Relaxed structures: FeBi2F8

In FeBi2F8, a fraction x of the Bi atoms was replaced by Sb. Every composition used one cell of 22 atoms with 4 of these sites, and the atoms and the lattice relaxed.

Fe2Bi3SbF16 (Cm), spin-polarized, relaxed in PBEsol:
{"group": "Cm", "cell": {"a": 11.105, "b": 7.273, "c": 9.407, "beta": 123.37}, "sites": [["Bi", "2a", 0.1741, 0.5, 0.4981], ["Bi", "2a", 0.1785, 0.5, 0.0023], ["Bi", "2a", 0.3239, 0, 0.4999], ["F", "2a", 0.0873, 0.5, 0.6764], ["F", "2a", 0.0911, 0.5, 0.1737], ["F", "2a", 0.1292, 0, 0.2473], ["F", "2a", 0.1377, 0, 0.7553], ["F", "2a", 0.3711, 0.5, 0.7507], ["F", "2a", 0.3763, 0.5, 0.2514], ["F", "2a", 0.4081, 0, 0.8381], ["F", "2a", 0.4148, 0, 0.34], ["F", "4b", 0.1419, 0.1897, 0.0063], ["F", "4b", 0.1456, 0.1884, 0.5139], ["F", "4b", 0.3516, 0.3036, 0.9809], ["F", "4b", 0.3534, 0.3131, 0.4872], ["Fe", "2a", 0, 0, 0.5005], ["Fe", "2a", 0.4999, 0.5, 0.9985], ["Sb", "2a", 0.3229, 0, 0.9912]]}

Fe2Bi3SbF16 (Cm), spin-polarized, relaxed in r2SCAN:
{"group": "Cm", "cell": {"a": 11.193, "b": 7.263, "c": 9.52, "beta": 123.96}, "sites": [["Bi", "2a", 0.176, 0.5, 0.5015], ["Bi", "2a", 0.3208, 0, 0.995], ["Bi", "2a", 0.3269, 0, 0.4995], ["F", "2a", 0.0878, 0.5, 0.6566], ["F", "2a", 0.0946, 0.5, 0.1594], ["F", "2a", 0.1226, 0, 0.7498], ["F", "2a", 0.1292, 0, 0.2519], ["F", "2a", 0.3606, 0.5, 0.2404], ["F", "2a", 0.3708, 0.5, 0.7503], ["F", "2a", 0.4051, 0, 0.8303], ["F", "2a", 0.4096, 0, 0.3279], ["F", "4b", 0.1471, 0.1883, 0.5147], ["F", "4b", 0.1494, 0.2005, 0.0246], ["F", "4b", 0.3538, 0.3105, 0.4823], ["F", "4b", 0.3605, 0.306, 0.9919], ["Fe", "2a", 0.0002, 0, 0.0017], ["Fe", "2a", 0.4999, 0.5, 0.4981], ["Sb", "2a", 0.1743, 0.5, 0.0105]]}

FeBiSbF8 (Cm), spin-polarized, relaxed in HSE06:
{"group": "Cm", "cell": {"a": 9.875, "b": 7.216, "c": 4.953, "beta": 109.73}, "sites": [["Bi", "2a", 0.324, 0, 0.6707], ["F", "2a", 0.0943, 0.5, 0.8849], ["F", "2a", 0.1278, 0, 0.7538], ["F", "2a", 0.3587, 0.5, 0.2387], ["F", "2a", 0.4082, 0, 0.1372], ["F", "4b", 0.1467, 0.2001, 0.2493], ["F", "4b", 0.3616, 0.3039, 0.7524], ["Fe", "2a", 0.4992, 0.5, 0.9997], ["Sb", "2a", 0.1712, 0.5, 0.3115]]}

FeBiSbF8 (Cm), spin-polarized, relaxed in PBEsol:
{"group": "Cm", "cell": {"a": 9.788, "b": 7.216, "c": 4.763, "beta": 109.67}, "sites": [["Bi", "2a", 0.324, 0, 0.6535], ["F", "2a", 0.092, 0.5, 0.8728], ["F", "2a", 0.1249, 0, 0.751], ["F", "2a", 0.3629, 0.5, 0.2381], ["F", "2a", 0.4101, 0, 0.1621], ["F", "4b", 0.1477, 0.1951, 0.2573], ["F", "4b", 0.3584, 0.3094, 0.7392], ["Fe", "2a", 0.4994, 0.5, 0.9993], ["Sb", "2a", 0.1745, 0.5, 0.3304]]}

FeBiSbF8 (Cm), spin-polarized, relaxed in r2SCAN:
{"group": "Cm", "cell": {"a": 9.739, "b": 7.187, "c": 4.837, "beta": 108.96}, "sites": [["Bi", "2a", 0.3252, 0, 0.6574], ["F", "2a", 0.0963, 0.5, 0.8857], ["F", "2a", 0.1239, 0, 0.7433], ["F", "2a", 0.3622, 0.5, 0.2464], ["F", "2a", 0.4045, 0, 0.1434], ["F", "4b", 0.1495, 0.1982, 0.2499], ["F", "4b", 0.3589, 0.3067, 0.7494], ["Fe", "2a", 0.4996, 0.5, 0.0008], ["Sb", "2a", 0.1716, 0.5, 0.3243]]}

FeBiSbF8 (Cm), spin-polarized, relaxed in r2SCAN+rVV10:
{"group": "Cm", "cell": {"a": 9.664, "b": 7.148, "c": 4.775, "beta": 108.53}, "sites": [["Bi", "2a", 0.3263, 0, 0.6513], ["F", "2a", 0.0975, 0.5, 0.8868], ["F", "2a", 0.1222, 0, 0.7359], ["F", "2a", 0.3637, 0.5, 0.2519], ["F", "2a", 0.4025, 0, 0.1459], ["F", "4b", 0.1516, 0.1974, 0.2493], ["F", "4b", 0.3564, 0.3081, 0.7487], ["Fe", "2a", 0, 0, 0.0011], ["Sb", "2a", 0.1718, 0.5, 0.331]]}

Fe2BiSb3F16 (Cm), spin-polarized, relaxed in PBEsol:
{"group": "Cm", "cell": {"a": 11.222, "b": 7.148, "c": 9.689, "beta": 124.48}, "sites": [["Bi", "2a", 0.1705, 0.5, 0.9929], ["F", "2a", 0.0585, 0, 0.6535], ["F", "2a", 0.0642, 0.5, 0.1598], ["F", "2a", 0.1237, 0.5, 0.7464], ["F", "2a", 0.124, 0, 0.2575], ["F", "2a", 0.3767, 0.5, 0.7447], ["F", "2a", 0.3782, 0, 0.2432], ["F", "2a", 0.4328, 0, 0.8448], ["F", "2a", 0.4334, 0.5, 0.3366], ["F", "4b", 0.1187, 0.2985, 0.4759], ["F", "4b", 0.1291, 0.1905, 0.9871], ["F", "4b", 0.3756, 0.2009, 0.5197], ["F", "4b", 0.3761, 0.3056, 0.0222], ["Fe", "2a", 0.0034, 0, 0.0022], ["Fe", "2a", 0.4967, 0, 0.4967], ["Sb", "2a", 0.1559, 0, 0.4853], ["Sb", "2a", 0.339, 0.5, 0.5147], ["Sb", "2a", 0.3441, 0, 0.0122]]}

Fe2BiSb3F16 (Cm), spin-polarized, relaxed in r2SCAN:
{"group": "Cm", "cell": {"a": 11.47, "b": 7.104, "c": 9.547, "beta": 123.84}, "sites": [["Bi", "2a", 0.1704, 0.5, 0.9947], ["F", "2a", 0.05, 0, 0.6527], ["F", "2a", 0.0562, 0.5, 0.1577], ["F", "2a", 0.128, 0, 0.2626], ["F", "2a", 0.1283, 0.5, 0.7484], ["F", "2a", 0.3724, 0.5, 0.7418], ["F", "2a", 0.3732, 0, 0.2369], ["F", "2a", 0.4414, 0.5, 0.3393], ["F", "2a", 0.4434, 0, 0.8469], ["F", "4b", 0.1124, 0.2946, 0.4682], ["F", "4b", 0.1252, 0.1929, 0.9832], ["F", "4b", 0.3801, 0.3028, 0.0279], ["F", "4b", 0.3803, 0.2045, 0.5258], ["Fe", "2a", 0.0039, 0, 0.0032], ["Fe", "2a", 0.4955, 0, 0.495], ["Sb", "2a", 0.1527, 0, 0.4877], ["Sb", "2a", 0.3411, 0.5, 0.5139], ["Sb", "2a", 0.3472, 0, 0.0089]]}

FeSb2F8 (C2/m), spin-polarized, relaxed in HSE06:
{"group": "C2/m", "cell": {"a": 9.6, "b": 7.084, "c": 5.387, "beta": 108.66}, "sites": [["F", "4i", 0.1016, 0.5, 0.903], ["F", "4i", 0.1366, 0, 0.748], ["F", "8j", 0.1372, 0.206, 0.2173], ["Fe", "2a", 0, 0, 0], ["Sb", "4i", 0.1651, 0.5, 0.2895]]}

FeSb2F8 (C2/m), spin-polarized, relaxed in PBEsol:
{"group": "C2/m", "cell": {"a": 9.617, "b": 7.091, "c": 5.072, "beta": 110.03}, "sites": [["F", "4i", 0.0971, 0.5, 0.8851], ["F", "4i", 0.1325, 0, 0.744], ["F", "8j", 0.1407, 0.2004, 0.2325], ["Fe", "2a", 0, 0, 0], ["Sb", "4i", 0.1704, 0.5, 0.3086]]}

FeSb2F8 (C2/m), spin-polarized, relaxed in r2SCAN:
{"group": "C2/m", "cell": {"a": 9.418, "b": 7.049, "c": 5.187, "beta": 108.01}, "sites": [["F", "4i", 0.1052, 0.5, 0.9027], ["F", "4i", 0.1329, 0, 0.7336], ["F", "8j", 0.1398, 0.2039, 0.2227], ["Fe", "2a", 0, 0, 0], ["Sb", "4i", 0.164, 0.5, 0.3048]]}

FeSb2F8 (C2/m), spin-polarized, relaxed in r2SCAN+rVV10:
{"group": "C2/m", "cell": {"a": 9.309, "b": 7.017, "c": 5.084, "beta": 107.69}, "sites": [["F", "4i", 0.1072, 0.5, 0.9033], ["F", "4i", 0.131, 0, 0.7253], ["F", "8j", 0.1421, 0.2029, 0.2263], ["Fe", "2a", 0, 0, 0], ["Sb", "4i", 0.1635, 0.5, 0.3134]]}
